Relaxed structures: amorphous Ni44Au31B18P7

A learned potential made each cell by melting and quenching, and DFT then relaxed it at 0 K.

A cell of the glass, with its volume free (31 Au, 18 B, 44 Ni and 7 P atoms), relaxed in r2SCAN:
100
Lattice="10.8157 0 0 0 10.8157 0 0 0 10.8157" pbc="T T T"
Ni 1.653 6.768 0.007
Au 8.217 1.513 0.074
B 0.706 5.039 0.132
Ni 1.198 3.099 0.206
Ni 10.133 6.652 0.247
B 8.435 7.653 0.261
Au 6.061 3.031 0.506
Ni 5.928 0.33 0.648
Ni 7.15 9.066 0.623
Au 7.477 5.602 0.818
Ni 5.206 7.375 0.937
B 3.309 6.832 1.024
Ni 3.079 8.777 0.98
Au 4.211 4.903 1.062
B 4.999 9.388 1.05
Ni 1.358 0.744 1.155
Ni 3.705 0.226 1.252
Ni 3.187 2.609 1.521
B 5.001 1.641 1.895
Ni 1.718 4.802 1.912
Au 10.069 2.267 2.048
B 1.38 2.829 2.307
Au 1.017 7.578 2.509
Au 8.721 7.939 2.459
Au 10.505 10.086 2.464
Au 7.757 0.028 2.587
Au 9.967 5.389 2.555
B 2.355 10.575 2.621
Ni 7.823 3.755 2.746
Au 5.925 8.676 2.948
Ni 3.442 6.595 2.991
Ni 5.164 3.147 3.123
Au 6.043 5.745 3.118
Ni 3.719 1.112 3.46
Ni 3.206 9.021 3.529
Ni 1.096 1.268 3.648
P 6.899 2.002 3.622
Ni 2.622 3.249 3.916
P 1.889 5.351 4.039
B 9.129 4.136 4.147
Ni 8.935 2.138 4.391
Ni 0.286 3.802 4.433
B 2.512 10.643 4.385
P 10.204 0.307 4.726
Au 8.248 6.042 4.847
Au 5.238 10.422 4.939
Au 10.494 8.545 4.976
B 2.521 1.492 5.064
Au 4.383 4.879 5.109
Ni 2.036 7.204 5.175
Au 4.718 7.586 5.208
Au 7.573 8.736 5.197
B 2.147 9.169 5.233
Ni 6.989 1.333 5.727
Ni 1.266 0.079 5.864
Au 4.481 2.101 5.892
Ni 10.742 6.004 5.94
Ni 9.273 4.026 6.17
Ni 2.017 4.896 6.197
Ni 10.384 1.775 6.386
B 0.388 3.781 6.413
Au 6.608 4.093 6.417
B 6.891 10.366 6.476
Ni 1.952 2.537 6.58
Ni 6.556 6.629 6.861
P 8.356 2.303 7.044
B 1.424 6.651 7.105
Ni 1.762 8.607 7.114
Au 9.01 7.552 7.23
Ni 3.539 6.554 7.34
Au 4.143 9.637 7.362
Ni 3.947 4.004 7.561
Au 10.436 9.894 7.664
Ni 8.271 0.339 7.876
Ni 5.917 0.591 7.943
Ni 6.837 9.038 7.87
Au 1.979 0.523 8.267
P 5.283 7.487 8.31
P 4.97 2.412 8.53
Au 0.159 3.089 8.488
Au 8.388 5.153 8.457
B 2.161 7.209 8.71
Ni 7.136 2.819 8.791
Ni 0.214 7.312 8.773
Au 1.999 4.981 9.008
Au 5.638 5.051 9.337
B 9.062 7.054 9.443
Ni 2.683 9.05 9.364
Ni 4.105 0.644 9.647
Ni 8.868 9.075 9.602
Ni 7.057 7.287 9.659
P 7.084 10.419 9.651
Ni 3.821 6.962 9.809
Au 10.525 0.787 9.871
Ni 3.543 3.126 9.943
Ni 5.197 9.195 9.869
B 2.392 10.548 10.561
B 2.673 1.544 10.692
Au 9.556 3.977 10.69
Au 0.439 9.123 10.804

A cell of the glass, with its volume free (31 Au, 18 B, 44 Ni and 7 P atoms), relaxed in r2SCAN:
100
Lattice="10.8336 0 0 0 10.8336 0 0 0 10.8336" pbc="T T T"
Ni 4.657 5.73 0.012
Ni 10.255 0.927 0.087
Ni 2.575 7.196 0.131
B 2.047 9.152 0.11
Au 7.49 1.288 0.513
B 9.231 2.566 0.529
Ni 9.029 9.424 0.462
Au 4.678 0.172 0.555
Au 2.549 4.429 0.591
B 4.545 7.635 0.672
Au 0.256 6.074 0.777
Ni 1.724 0.039 1.107
Ni 6.643 6.692 1.15
Ni 9.247 4.366 1.201
Ni 5.966 8.964 1.187
Ni 0.722 8.694 1.55
B 7.526 5.039 1.738
B 7.899 8.277 1.687
Ni 3.365 8.97 1.693
Au 3.211 2.1 1.849
B 0.421 4.06 1.8
P 10.447 10.578 1.862
Au 5.079 4.281 2.245
Ni 10.183 2.421 2.266
Ni 8.827 6.551 2.317
Ni 7.644 10.306 2.45
Ni 7.638 3.175 2.749
B 10.734 7.243 2.698
Au 5.793 1.34 2.831
Au 4.779 6.989 2.871
Ni 9.524 8.853 2.916
Au 2.073 6.883 2.957
Ni 10.648 5.264 3.302
Ni 3.39 0.145 3.408
B 7.875 1.232 3.435
Au 2.119 4.061 3.387
Ni 6.979 5.515 3.621
Ni 7.287 7.971 3.625
Ni 9.61 0.409 3.748
Au 1.187 1.268 3.664
Au 5.309 9.553 3.787
B 9.054 2.441 3.959
B 8.871 5.785 4.14
B 6.238 3.73 4.183
Au 1.523 9.296 4.193
Ni 4.313 2.795 4.347
Ni 10.259 7.299 4.67
Ni 10.66 3.253 4.768
Ni 4.942 5.226 4.946
Ni 7.49 10.668 4.923
Ni 8.345 4.046 5.037
B 6.133 6.851 5.025
B 3.042 0.998 5.118
P 8.701 8.815 5.081
Au 3.533 7.479 5.305
B 10.008 5.244 5.36
Au 1.388 5.58 5.608
Ni 2.197 2.692 5.731
Ni 8.058 6.68 5.712
Ni 3.656 10.072 5.834
B 5.624 10.546 5.803
Ni 8.928 1.716 5.874
Ni 6.519 8.677 6.01
Ni 6.169 3.385 6.105
Au 10.322 10.266 6.142
P 6.736 1.325 6.342
P 3.981 3.771 6.345
P 0.255 1.847 6.443
Ni 4.453 1.538 6.455
Ni 1.966 0.548 6.932
Ni 5.81 6.554 6.948
Au 1.53 8.688 7.084
Ni 3.394 5.65 7.174
Au 10.452 4.017 7.349
Au 10.356 6.81 7.351
Au 7.829 4.902 7.607
Ni 5.197 10.194 7.703
Ni 4.021 8.064 7.792
B 5.954 8.373 7.88
B 3.165 9.957 7.992
Au 7.999 7.711 8.311
Au 5.222 4.426 8.471
Ni 0.266 1.641 8.567
Au 6.362 1.716 8.642
Au 9.641 10.306 8.85
Au 3.554 1.2 8.952
Au 1.35 5.333 9.053
P 3.575 6.484 9.16
Au 8.879 2.805 9.252
Ni 1.586 10.336 9.34
Au 6.905 10.033 9.631
Ni 5.714 7.642 9.749
Au 0.176 8.114 9.783
Ni 3.708 9.154 9.896
P 1.533 1.541 10.35
Au 7.201 4.754 10.382
Au 4.953 2.92 10.696
Ni 8.772 6.922 10.718
Ni 0.275 3.26 10.793
B 7.384 8.226 10.775

A cell of the glass, with its volume free (31 Au, 18 B, 44 Ni and 7 P atoms), relaxed in r2SCAN:
100
Lattice="10.7848 0 0 0 10.7848 0 0 0 10.7848" pbc="T T T"
Ni 4.035 1.355 0.036
Ni 8.287 10.217 0.087
Ni 1.245 4.442 0.183
Ni 5.945 4.684 0.157
P 10.591 6.189 0.617
B 4.796 3.101 0.676
P 7.74 3.503 0.655
Au 5.705 7.296 0.752
B 10.21 9.996 0.801
B 2.237 1.119 1.015
Au 3.679 5.494 1.048
Ni 9.285 8.157 1.079
B 0.936 2.49 1.173
Ni 8.025 6.068 1.217
Au 5.455 10.066 1.213
Ni 7.419 1.352 1.34
Ni 9.693 2.487 1.541
Ni 2.914 10.178 1.46
B 9.231 0.497 1.645
Ni 2.879 3.054 1.577
Ni 0.488 0.548 1.972
Au 0.882 8.69 1.958
Au 5.108 1.923 2.466
Au 6.624 4.351 2.658
Au 1.568 5.308 2.694
Ni 10.209 6.581 2.692
Au 3.34 7.725 2.757
Au 7.787 10.007 2.901
P 8.297 7.51 3.001
Ni 2.599 1.12 3.098
Ni 0.793 2.798 3.176
Au 6.026 7.848 3.637
Ni 9.678 1.099 3.685
Au 9.297 4.174 3.676
Au 4.415 10.177 3.719
P 2.96 3.198 3.812
B 0.844 0.936 4.07
Au 7.326 1.856 4.094
Au 4.319 5.292 4.074
Au 10.138 9.295 4.239
B 0.078 5.607 4.343
Au 1.265 7.451 4.848
Ni 1.999 10.189 4.808
Ni 9.302 6.83 4.906
Au 6.996 5.572 5.026
Au 4.827 2.39 5.218
Ni 1.914 4.549 5.159
Ni 10.49 2.744 5.441
Ni 2.054 1.958 5.454
Au 3.904 7.912 5.5
B 8.961 1.33 5.635
Ni 0.022 0.414 5.829
Ni 10.606 5.132 6.189
Au 8.204 3.518 6.422
Au 4.108 10.743 6.373
Au 6.653 7.929 6.524
Au 8.668 9.934 6.527
Ni 7.01 1.237 6.597
B 1.097 3.495 6.586
B 1.829 0.226 6.731
Au 4.896 5.572 6.831
Ni 1.977 9.031 7.046
Au 2.12 6.301 7.259
Au 10.386 7.87 7.254
Au 8.456 6.013 7.371
P 6.282 10.094 7.427
Ni 9.395 1.575 7.646
Ni 1.219 1.886 7.726
Ni 2.766 3.749 7.683
Au 5.377 3.026 7.795
Ni 0.276 10.498 8.175
B 7.613 2.387 8.33
Au 4.29 8.394 8.257
Ni 2.695 0.118 8.629
Au 0.153 4.27 8.555
Ni 7.549 0.452 8.824
Ni 5.07 0.604 8.772
B 3.425 1.973 8.831
B 5.579 4.891 9.01
Ni 6.47 6.682 9.043
Ni 7.563 4.258 9.072
P 1.417 8.801 9.139
Ni 3.938 6.01 9.206
B 9.489 0.142 9.331
B 10.783 1.412 9.293
B 2.276 4.936 9.298
Ni 6.286 9.301 9.579
Ni 9.331 6.543 9.652
Ni 1.128 6.647 9.682
Ni 10.048 8.968 9.735
Ni 3.802 3.683 9.879
Ni 8.91 2.037 10.018
Ni 1.77 2.069 10.091
Ni 6.316 2.356 10.15
P 7.845 7.958 10.255
B 6.352 0.406 10.432
B 10.711 2.776 10.524
Ni 1.069 10.552 10.52
Au 3.142 8.128 10.749
Ni 9.541 4.382 10.75

A cell of the glass, with its volume free (31 Au, 18 B, 44 Ni and 7 P atoms), relaxed in r2SCAN:
100
Lattice="10.7789 0 0 0 10.7789 0 0 0 10.7789" pbc="T T T"
Au 7.649 1.664 0.018
Au 5.816 10.388 0.041
B 1.237 5.746 0.058
Ni 3.26 5.145 0.223
B 2.147 8.362 0.237
B 5.185 8.27 0.282
Au 7.274 5.395 0.434
B 3.697 7.303 0.389
P 3.431 1.548 0.494
Ni 10.155 5.426 0.598
Au 10.465 1.174 0.904
Au 5.538 3.285 0.942
B 3.09 3.339 1.03
Au 8.69 9.826 1.099
Ni 1.03 9.6 1.267
Ni 3.62 9.1 1.413
B 2.577 0.041 1.531
Ni 2.1 6.847 1.536
Au 8.916 3.427 1.749
Au 8.816 7.219 1.84
Au 1.172 4.126 1.868
Au 5.068 6.044 1.941
Ni 4.446 0.664 2.195
Au 6.198 8.757 2.334
Ni 2.125 1.742 2.47
Ni 8.077 1.038 2.615
Au 3.71 3.772 3.138
Au 0.371 7.946 3.119
Ni 7.224 5.099 3.189
P 6.248 0.369 3.43
Ni 6.044 2.538 3.374
Ni 2.26 10.228 3.394
Au 10.25 10.556 3.372
Au 9.914 5.32 3.547
Ni 0.012 2.426 3.582
Au 3.738 7.695 3.573
Au 1.857 5.704 4.127
B 1.185 0.981 4.187
Au 8.403 2.899 4.429
Au 7.698 7.665 4.377
P 5.662 4.432 4.478
Ni 5.838 9.543 4.86
P 3.684 9.695 4.971
Ni 5.458 6.488 5.145
Au 8.115 0.183 5.211
Au 2.191 2.684 5.242
Ni 1.883 8.39 5.21
Au 10.15 7.327 5.618
Ni 2.077 0.085 5.794
Ni 10.578 0.895 5.82
Ni 3.843 4.673 5.777
Au 10.466 3.95 5.98
Au 7.764 5.247 6.004
Au 5.508 2.591 6.055
B 6.501 8.005 6.249
P 0.432 9.452 6.358
Ni 4.517 8.291 6.499
B 4.032 6.409 6.637
Au 1.765 6.314 6.826
Au 4.572 0.069 6.972
Ni 6.867 9.805 7.119
Au 8.103 2.711 7.192
B 3.626 3.391 7.33
Ni 9.334 9.797 7.379
Ni 5.903 6.414 7.537
Ni 8.044 7.614 7.529
B 8.106 0.528 7.645
P 0.429 2.081 7.599
P 9.535 5.939 7.584
Ni 2.353 8.802 7.644
Ni 2.62 1.635 7.735
Ni 1.726 3.889 7.663
Ni 0.832 10.736 8.067
B 4.703 2.276 8.16
Ni 3.767 5.237 8.247
Ni 0.002 7.982 8.229
B 4.088 7.393 8.275
Ni 6.409 1.272 8.497
B 2.744 10.519 8.55
Ni 5.809 8.564 8.744
Ni 9.578 1.26 8.827
Au 6.039 4.002 8.984
Ni 0.292 5.483 9.058
B 6.978 6.853 9.136
B 9.074 8.618 9.123
Ni 7.89 10.159 9.323
Ni 4.183 0.804 9.414
B 2.143 4.843 9.416
Ni 2.404 6.946 9.471
B 1.396 9.03 9.501
Ni 3.464 3.177 9.61
Au 8.924 3.867 9.593
Ni 8.938 6.689 9.597
Ni 3.592 9.047 9.688
Ni 5.093 6.569 9.908
Ni 10.374 9.872 9.935
Au 0.777 2.945 9.993
Ni 1.884 0.292 10.326
Ni 0.285 7.594 10.698
Ni 7.16 8.036 10.684

A cell of the glass, with its volume free (31 Au, 18 B, 44 Ni and 7 P atoms), relaxed in r2SCAN:
100
Lattice="10.8015 0 0 0 10.8015 0 0 0 10.8015" pbc="T T T"
B 7.587 0.254 0.232
Ni 10.749 1.511 0.162
Ni 0.104 6.397 0.208
Ni 7.87 6.864 0.237
Au 4.529 4.784 0.255
Ni 6.932 9.225 0.305
Ni 9.31 10.092 0.411
Au 4.161 10.036 0.588
Ni 2.461 6.132 0.748
Ni 6.502 3.277 1.029
B 7.829 4.913 0.996
Au 5.003 7.442 0.951
Au 2.142 2.471 1.342
B 8.613 8.384 1.302
Ni 6.062 0.661 1.407
Ni 10.399 4.143 1.522
Ni 10.644 8.438 1.645
Au 8.484 1.608 1.696
B 1.659 4.565 1.711
P 0.282 10.663 1.686
B 1.685 7.632 1.826
Ni 6.299 5.545 2.155
Ni 2.049 9.541 2.296
Ni 9.083 6.235 2.356
Ni 7.165 7.849 2.472
Ni 0.78 6.06 2.582
Ni 10.784 1.796 2.714
B 6.4 2.091 2.673
Ni 8.12 3.998 2.795
Ni 8.801 9.673 2.837
Au 3.724 0.857 2.863
Au 3.734 4.384 2.882
B 5.921 3.738 2.954
Au 5.154 9.34 3.214
B 10.088 4.673 3.415
Au 3.222 7.295 3.358
Ni 1.162 3.829 3.486
B 7.487 6.196 3.649
Ni 7.046 0.459 3.691
Ni 0.161 10.472 3.905
B 7.189 9.086 4.018
P 9.185 0.916 4.148
Au 0.203 7.971 4.183
Ni 9.666 3.028 4.541
Ni 6.003 7.192 4.538
Au 1.776 1.67 4.64
Ni 6.512 4.691 4.562
Ni 8.493 7.68 4.608
Au 5.397 2.335 4.681
Au 2.64 9.726 4.834
Ni 8.822 5.293 4.878
Au 0.517 5.49 5.302
Ni 8.383 9.996 5.256
Au 4.141 5.481 5.4
B 8.111 3.676 5.771
Au 5.443 10.514 5.793
Ni 7.897 1.732 5.853
Ni 10.339 0.993 6.079
Au 2.254 3.744 6.35
Au 4.139 8.033 6.358
Au 10.429 9.118 6.571
P 1.4 0.025 6.66
Au 6.94 8.07 6.825
Ni 10.114 3.292 6.91
B 8.763 4.781 6.969
Au 6.519 5.262 7.027
Au 9.424 6.752 7.128
Ni 3.365 0.661 7.248
Au 1.934 6.558 7.343
Au 5.608 2.016 7.405
B 9.104 1.609 7.503
Au 7.824 10.558 7.627
Ni 1.235 1.892 7.91
Ni 7.893 3.192 7.901
Ni 2.063 9.184 7.867
P 3.347 2.577 8.298
Ni 3.224 4.694 8.679
Au 4.537 9.482 8.656
Ni 9.641 4.814 8.82
P 5.117 5.689 8.854
P 10.269 2.642 9.046
Ni 0.219 7.672 8.972
Au 10.624 10.322 9.042
Ni 8.532 8.51 9.124
B 6.69 9.35 9.107
Ni 3.559 7.096 9.378
Ni 6.215 7.459 9.38
Ni 8.596 1.265 9.516
B 1.714 6.346 9.615
B 9.349 6.668 9.595
Ni 6.204 0.426 9.678
P 6.799 2.609 9.709
Ni 6.967 4.862 9.783
Au 2.242 0.542 9.893
Au 1.164 4.163 10.122
Au 4.41 2.071 10.616
Au 1.924 8.638 10.617
Ni 8.785 3.4 10.667
B 9.738 8.066 10.654
B 9.173 5.344 10.77

A cell of the glass, with its volume free (31 Au, 18 B, 44 Ni and 7 P atoms), relaxed in r2SCAN:
100
Lattice="10.8935 0 0 0 10.8935 0 0 0 10.8935" pbc="T T T"
P 0.215 8.484 0.227
Au 3.545 0.474 0.414
B 9.521 0.292 0.609
P 8.346 3.204 0.64
Ni 8.631 5.379 0.813
B 2.669 5.801 0.932
B 10.554 5.432 1.002
Ni 3.096 3.808 1.079
Au 5.209 9.285 1.117
Au 6.003 3.32 1.44
Au 7.904 9.869 1.36
Ni 9.802 1.933 1.549
Ni 9.468 7.693 1.516
Ni 0.979 6.805 1.553
Au 6.701 7.023 1.624
Ni 1.782 9.143 1.622
Ni 3.613 7.364 1.892
Ni 0.52 3.937 2.041
Au 10.409 10.367 2.44
P 2.626 0.014 2.6
Au 6.031 0.634 2.568
Ni 3.697 1.862 2.636
Ni 8.524 3.846 2.739
B 8.218 5.831 2.749
B 2.381 3.433 2.817
Ni 2.445 5.457 2.94
Ni 10.16 5.804 3.022
B 1.914 7.631 3.098
Au 0.984 1.654 3.212
Ni 4.368 3.963 3.245
P 4.565 6.068 3.402
Ni 6.503 5.226 3.514
Ni 0.073 8.137 3.518
Au 8.807 1.338 3.845
Ni 8.142 7.556 3.837
Ni 5.534 8.036 3.766
Ni 2.154 9.432 4.022
Ni 6.537 2.926 4.106
Ni 7.473 9.944 4.208
Ni 3.932 0.21 4.476
B 4.644 2.25 4.506
B 8.437 3.312 4.635
Ni 3.251 7.283 4.59
B 3.991 9.108 4.602
Ni 2.696 2.998 4.719
Au 10.627 3.597 4.704
Ni 8.559 5.229 4.821
B 5.561 9.792 4.921
P 9.921 7 4.96
Ni 6.106 0.804 5.29
B 6.812 8.43 5.283
Au 10.045 10.197 5.395
Ni 4.87 4.207 5.532
Au 1.692 5.359 5.549
B 8.068 0.288 5.772
Au 6.561 6.351 5.943
B 5.896 2.625 6.041
Au 1.139 8.133 5.951
Au 1.789 0.057 6.126
Ni 7.872 2.283 6.218
Ni 4.857 8.376 6.232
Ni 8.563 8.147 6.265
B 3.133 3.953 6.436
Ni 4.039 2.033 6.513
Ni 6.809 9.857 6.727
Au 1.407 2.715 6.986
Au 10.012 5.706 6.979
Au 3.996 6.006 7.162
Au 6.403 4.248 7.64
Ni 8.535 0.41 7.726
Au 4.244 10.6 7.653
Ni 6.152 1.499 7.83
Au 9.759 3.078 7.825
Au 2.896 8.308 8.057
Au 10.565 8.296 8.197
Au 0.113 0.588 8.326
Ni 3.649 3.644 8.318
P 8.239 9.193 8.277
B 4.337 1.703 8.54
B 7.896 2.114 8.451
Au 1.452 5.946 8.477
Au 5.66 8.476 8.825
Ni 2.515 1.557 9.097
Au 8.533 5.174 9.164
B 5.308 4.222 9.663
Ni 6.958 3.107 9.874
Au 1.73 9.981 9.899
Ni 8.928 1.541 10.108
B 2.513 3.375 10.05
Ni 3.696 5.28 10.078
Ni 6.147 5.883 10.104
Ni 9.636 9.891 10.064
Au 8.013 7.738 10.156
Ni 4.451 2.613 10.314
Ni 10.453 6.591 10.266
Au 6.303 0.593 10.451
Au 0.506 2.506 10.461
P 4.567 7.271 10.644
Ni 2.373 7.392 10.569
Ni 1.288 4.907 10.787
